Relaxed surfaces of Ni3S4 (Fd-3m)

Miller indices refer to the conventional cell with roughly a = 9.5 Å. A slab's termination, or an adsorbate's site, needn't be the most stable one. Unless it was free, the lattice is the bulk crystal's, which may come from another functional.

A (100) slab with N added as an adsorbate (1 N, 24 Ni and 32 S atoms), relaxed in RPBE with the first 41 atoms held:
57
Lattice="9.5533 0 0 0 9.5533 0 0 0 23.5333" pbc="T T F"
Ni 2.25 9.4 6.609
S 2.247 2.296 6.74
S 4.699 9.396 6.74
S 0.123 4.577 6.82
S 6.981 7.272 6.82
S 0.036 0.115 6.941
S 7.339 2.12 6.891
S 4.524 4.936 6.891
S 2.519 7.185 6.941
Ni 0.005 2.35 7.07
Ni 2.312 4.718 7.054
Ni 4.753 7.154 7.07
Ni 7.121 9.461 7.054
Ni 8.344 5.94 7.977
Ni 3.583 1.179 8.172
Ni 7.159 2.338 9.223
S 7.04 4.636 9.168
Ni 4.742 4.755 9.223
S 7.236 0.055 9.264
S 9.435 2.266 9.316
S 2.459 4.832 9.264
S 4.67 7.031 9.316
Ni 2.384 7.121 9.306
S 0.069 7.218 9.32
Ni 9.525 9.534 9.306
S 4.867 2.463 9.362
S 2.276 9.426 9.441
Ni 1.179 3.547 10.486
Ni 5.951 8.329 10.486
Ni 7.151 4.747 11.443
S 4.674 0.046 11.697
S 2.45 2.27 11.697
Ni 4.719 2.315 11.669
S 9.398 4.799 11.676
S 7.203 6.994 11.676
Ni 9.494 7.09 11.675
S 2.26 7.216 11.671
S 0.066 9.41 11.671
S 7.063 2.443 11.763
S 4.847 4.659 11.763
Ni 2.382 9.532 11.754
Ni 8.403 1.131 12.987
Ni 3.519 5.981 12.996
Ni 6.182 3.679 13.451
Ni 4.813 0.041 13.908
Ni 2.401 2.423 13.909
Ni 9.449 4.578 13.928
Ni 6.992 7.196 13.947
S 9.216 6.84 13.953
S 2.571 0.185 14.064
S 2.147 4.631 14.135
S 7.024 9.425 14.143
S 4.621 2.256 14.227
S 0.212 2.368 14.21
S 4.773 7.385 14.198
N 7.677 4.237 14.452
S 6.618 5.32 15.056

A (100) slab with N added as an adsorbate (1 N, 24 Ni and 32 S atoms), relaxed in RPBE with the first 41 atoms held:
57
Lattice="9.5533 0 0 0 9.5533 0 0 0 23.5333" pbc="T T F"
Ni 2.25 9.4 6.609
S 2.247 2.296 6.74
S 4.699 9.396 6.74
S 0.123 4.577 6.82
S 6.981 7.272 6.82
S 0.036 0.115 6.941
S 7.339 2.12 6.891
S 4.524 4.936 6.891
S 2.519 7.185 6.941
Ni 0.005 2.35 7.07
Ni 2.312 4.718 7.054
Ni 4.753 7.154 7.07
Ni 7.121 9.461 7.054
Ni 8.344 5.94 7.977
Ni 3.583 1.179 8.172
Ni 7.159 2.338 9.223
S 7.04 4.636 9.168
Ni 4.742 4.755 9.223
S 7.236 0.055 9.264
S 9.435 2.266 9.316
S 2.459 4.832 9.264
S 4.67 7.031 9.316
Ni 2.384 7.121 9.306
S 0.069 7.218 9.32
Ni 9.525 9.534 9.306
S 4.867 2.463 9.362
S 2.276 9.426 9.441
Ni 1.179 3.547 10.486
Ni 5.951 8.329 10.486
Ni 7.151 4.747 11.443
S 4.674 0.046 11.697
S 2.45 2.27 11.697
Ni 4.719 2.315 11.669
S 9.398 4.799 11.676
S 7.203 6.994 11.676
Ni 9.494 7.09 11.675
S 2.26 7.216 11.671
S 0.066 9.41 11.671
S 7.063 2.443 11.763
S 4.847 4.659 11.763
Ni 2.382 9.532 11.754
Ni 8.342 1.043 13.013
Ni 3.566 6.04 12.987
Ni 6.099 3.64 13.431
Ni 8.661 4.376 13.749
Ni 2.245 2.537 13.927
Ni 4.824 9.515 13.918
Ni 7.167 6.964 13.979
S 2.566 0.256 14.052
S 0.005 6.963 14.066
S 4.553 2.242 14.206
S 0.037 2.39 14.175
S 4.918 7.293 14.224
S 7.042 9.248 14.186
S 2.18 4.874 14.272
N 0.553 5.418 14.477
S 6.912 4.909 14.991

A (100) slab (24 Ni and 32 S atoms), relaxed in RPBE with the first 41 atoms held:
56
Lattice="9.5533 0 0 0 9.5533 0 0 0 23.5333" pbc="T T F"
Ni 2.25 9.4 6.609
S 2.247 2.296 6.74
S 4.699 9.396 6.74
S 0.123 4.577 6.82
S 6.981 7.272 6.82
S 0.036 0.115 6.941
S 7.339 2.12 6.891
S 4.524 4.936 6.891
S 2.519 7.185 6.941
Ni 0.005 2.35 7.07
Ni 2.312 4.718 7.054
Ni 4.753 7.154 7.07
Ni 7.121 9.461 7.054
Ni 8.344 5.94 7.977
Ni 3.583 1.179 8.172
Ni 7.159 2.338 9.223
S 7.04 4.636 9.168
Ni 4.742 4.755 9.223
S 7.236 0.055 9.264
S 9.435 2.266 9.316
S 2.459 4.832 9.264
S 4.67 7.031 9.316
Ni 2.384 7.121 9.306
S 0.069 7.218 9.32
Ni 9.525 9.534 9.306
S 4.867 2.463 9.362
S 2.276 9.426 9.441
Ni 1.179 3.547 10.486
Ni 5.951 8.329 10.486
Ni 7.151 4.747 11.443
S 4.674 0.046 11.697
S 2.45 2.27 11.697
Ni 4.719 2.315 11.669
S 9.398 4.799 11.676
S 7.203 6.994 11.676
Ni 9.494 7.09 11.675
S 2.26 7.216 11.671
S 0.066 9.41 11.671
S 7.063 2.443 11.763
S 4.847 4.659 11.763
Ni 2.382 9.532 11.754
Ni 8.369 1.136 13.007
Ni 3.541 5.965 13.007
Ni 6.039 3.633 13.399
Ni 2.381 2.424 13.921
Ni 9.495 4.691 13.922
Ni 7.095 7.09 13.923
Ni 4.827 9.529 13.92
S 9.321 6.918 13.966
S 2.58 0.177 14.057
S 0.145 2.466 14.198
S 2.18 4.637 14.162
S 4.869 7.294 14.2
S 7.039 9.33 14.161
S 4.622 2.218 14.313
S 7.326 4.922 14.619

A (100) slab with O added as an adsorbate (24 Ni, 1 O and 32 S atoms, net moment 2 μB), relaxed in r2SCAN with the first 29 atoms held:
57
Lattice="9.42 0 0 0 9.42 0 0 0 23.4" pbc="T T F"
S 9.245 0.151 6.532
S 2.523 6.873 6.534
S 2.228 2.485 6.771
S 0.119 4.539 6.771
S 6.911 7.168 6.771
S 4.857 9.277 6.771
S 7.229 2.168 6.918
S 4.54 4.856 6.918
Ni 0.028 2.33 7.018
Ni 2.32 4.694 7.018
Ni 4.702 7.076 7.018
Ni 7.066 9.368 7.018
Ni 1.174 8.222 7.537
Ni 3.539 1.167 7.924
Ni 8.229 5.857 7.924
S 7.139 0.068 9.237
Ni 7.069 2.327 9.208
S 9.328 2.258 9.237
S 4.798 2.427 9.201
S 6.969 4.598 9.2
Ni 4.698 4.698 9.209
S 2.44 4.767 9.237
S 4.629 6.957 9.237
S 0.081 7.129 9.183
S 2.267 9.315 9.183
Ni 9.379 0.018 9.36
Ni 2.39 7.007 9.361
Ni 1.173 3.512 10.42
Ni 5.883 8.223 10.42
Ni 4.666 2.295 11.475
Ni 7.091 4.72 11.474
S 4.608 0.051 11.618
S 2.422 2.237 11.618
S 9.332 4.771 11.603
S 7.142 6.961 11.603
Ni 9.401 7.029 11.627
S 2.255 7.132 11.648
S 0.083 9.303 11.647
Ni 2.34 9.389 11.623
S 6.98 2.419 11.662
S 4.79 4.609 11.662
Ni 8.253 1.144 12.927
Ni 3.516 5.881 12.927
Ni 5.882 3.511 13.31
Ni 2.333 2.41 13.848
Ni 9.394 4.653 13.825
Ni 7.024 7.023 13.825
Ni 4.781 9.382 13.849
S 2.573 0.202 13.892
S 9.221 6.85 13.909
S 0.134 2.457 14.099
S 2.18 4.607 14.082
S 4.828 7.183 14.098
S 6.978 9.229 14.082
S 4.534 2.163 14.321
S 7.224 4.853 14.33
O 1.762 8.813 14.823

A (100) slab with O added as an adsorbate (24 Ni, 1 O and 32 S atoms, net moment 1.8 μB), relaxed in r2SCAN with the first 29 atoms held:
57
Lattice="9.42 0 0 0 9.42 0 0 0 23.4" pbc="T T F"
S 9.245 0.151 6.532
S 2.523 6.873 6.534
S 2.228 2.485 6.771
S 0.119 4.539 6.771
S 6.911 7.168 6.771
S 4.857 9.277 6.771
S 7.229 2.168 6.918
S 4.54 4.856 6.918
Ni 0.028 2.33 7.018
Ni 2.32 4.694 7.018
Ni 4.702 7.076 7.018
Ni 7.066 9.368 7.018
Ni 1.174 8.222 7.537
Ni 3.539 1.167 7.924
Ni 8.229 5.857 7.924
S 7.139 0.068 9.237
Ni 7.069 2.327 9.208
S 9.328 2.258 9.237
S 4.798 2.427 9.201
S 6.969 4.598 9.2
Ni 4.698 4.698 9.209
S 2.44 4.767 9.237
S 4.629 6.957 9.237
S 0.081 7.129 9.183
S 2.267 9.315 9.183
Ni 9.379 0.018 9.36
Ni 2.39 7.007 9.361
Ni 1.173 3.512 10.42
Ni 5.883 8.223 10.42
Ni 4.635 2.29 11.522
Ni 7.084 4.734 11.466
S 4.605 0.054 11.579
S 6.963 2.442 11.646
S 4.783 4.61 11.642
S 9.327 4.798 11.588
S 7.146 6.975 11.599
S 2.26 7.103 11.598
Ni 9.401 7.057 11.625
Ni 2.361 9.348 11.628
S 2.374 2.215 11.719
S 0.088 9.324 11.653
Ni 8.265 1.216 12.913
Ni 3.537 5.894 12.899
Ni 5.879 3.562 13.316
Ni 9.372 4.792 13.81
Ni 7.048 7.107 13.812
Ni 4.745 9.375 13.788
S 9.253 6.988 13.926
S 2.601 9.012 13.883
Ni 2.208 2.521 13.968
S 0.002 2.637 14.11
S 2.166 4.691 14.072
S 4.868 7.183 14.078
S 6.954 9.313 14.057
S 4.467 2.158 14.167
S 7.208 4.941 14.324
O 1.906 0.748 14.614

A (100) slab with O added as an adsorbate (24 Ni, 1 O and 32 S atoms, net moment 2.4 μB), relaxed in r2SCAN with the first 29 atoms held:
57
Lattice="9.42 0 0 0 9.42 0 0 0 23.4" pbc="T T F"
S 9.245 0.151 6.532
S 2.523 6.873 6.534
S 2.228 2.485 6.771
S 0.119 4.539 6.771
S 6.911 7.168 6.771
S 4.857 9.277 6.771
S 7.229 2.168 6.918
S 4.54 4.856 6.918
Ni 0.028 2.33 7.018
Ni 2.32 4.694 7.018
Ni 4.702 7.076 7.018
Ni 7.066 9.368 7.018
Ni 1.174 8.222 7.537
Ni 3.539 1.167 7.924
Ni 8.229 5.857 7.924
S 7.139 0.068 9.237
Ni 7.069 2.327 9.208
S 9.328 2.258 9.237
S 4.798 2.427 9.201
S 6.969 4.598 9.2
Ni 4.698 4.698 9.209
S 2.44 4.767 9.237
S 4.629 6.957 9.237
S 0.081 7.129 9.183
S 2.267 9.315 9.183
Ni 9.379 0.018 9.36
Ni 2.39 7.007 9.361
Ni 1.173 3.512 10.42
Ni 5.883 8.223 10.42
Ni 4.659 2.296 11.474
Ni 7.09 4.734 11.49
S 4.621 0.062 11.591
S 2.42 2.243 11.61
S 6.97 2.421 11.636
S 9.334 4.771 11.609
S 7.155 6.97 11.586
Ni 9.41 7.029 11.633
S 2.257 7.129 11.639
S 0.088 9.3 11.63
Ni 2.36 9.401 11.645
S 4.78 4.598 11.658
Ni 8.271 1.173 12.837
Ni 3.505 5.867 12.917
Ni 5.876 3.491 13.3
Ni 2.333 2.358 13.83
Ni 9.399 4.642 13.83
Ni 7.02 7.019 13.782
Ni 4.719 9.393 13.79
S 2.492 0.142 13.937
S 9.232 6.868 13.93
S 4.831 7.196 14.021
S 6.949 9.262 14.017
S 0.124 2.444 14.097
S 2.187 4.557 14.074
S 4.523 2.147 14.299
S 7.219 4.839 14.309
O 7.18 9.419 15.481

A (100) slab with O2H added as an adsorbate (1 H, 24 Ni, 2 O and 32 S atoms, net moment 3 μB), relaxed in r2SCAN with the first 29 atoms held:
59
Lattice="9.42 0 0 0 9.42 0 0 0 23.4" pbc="T T F"
S 9.245 0.151 6.532
S 2.523 6.873 6.534
S 2.228 2.485 6.771
S 0.119 4.539 6.771
S 6.911 7.168 6.771
S 4.857 9.277 6.771
S 7.229 2.168 6.918
S 4.54 4.856 6.918
Ni 0.028 2.33 7.018
Ni 2.32 4.694 7.018
Ni 4.702 7.076 7.018
Ni 7.066 9.368 7.018
Ni 1.174 8.222 7.537
Ni 3.539 1.167 7.924
Ni 8.229 5.857 7.924
S 7.139 0.068 9.237
Ni 7.069 2.327 9.208
S 9.328 2.258 9.237
S 4.798 2.427 9.201
S 6.969 4.598 9.2
Ni 4.698 4.698 9.209
S 2.44 4.767 9.237
S 4.629 6.957 9.237
S 0.081 7.129 9.183
S 2.267 9.315 9.183
Ni 9.379 0.018 9.36
Ni 2.39 7.007 9.361
Ni 1.173 3.512 10.42
Ni 5.883 8.223 10.42
Ni 4.662 2.299 11.474
Ni 7.094 4.721 11.472
S 4.618 0.062 11.605
S 2.423 2.247 11.612
S 6.967 2.433 11.624
S 9.336 4.771 11.612
S 7.155 6.954 11.592
Ni 9.409 7.03 11.643
S 2.259 7.132 11.644
S 0.093 9.3 11.625
Ni 2.358 9.406 11.641
S 4.78 4.606 11.668
Ni 8.272 1.18 12.826
Ni 3.511 5.876 12.937
Ni 5.872 3.513 13.303
Ni 2.34 2.365 13.842
Ni 9.397 4.647 13.842
Ni 7.024 7.017 13.844
S 2.514 0.147 13.942
Ni 4.721 9.417 13.854
S 9.241 6.861 13.951
S 6.958 9.276 13.972
S 0.119 2.44 14.11
S 2.185 4.564 14.081
S 4.824 7.2 14.087
S 4.515 2.176 14.32
S 7.215 4.856 14.326
O 7.395 9.364 15.598
H 8.098 1.685 15.824
O 7.246 1.285 16.103
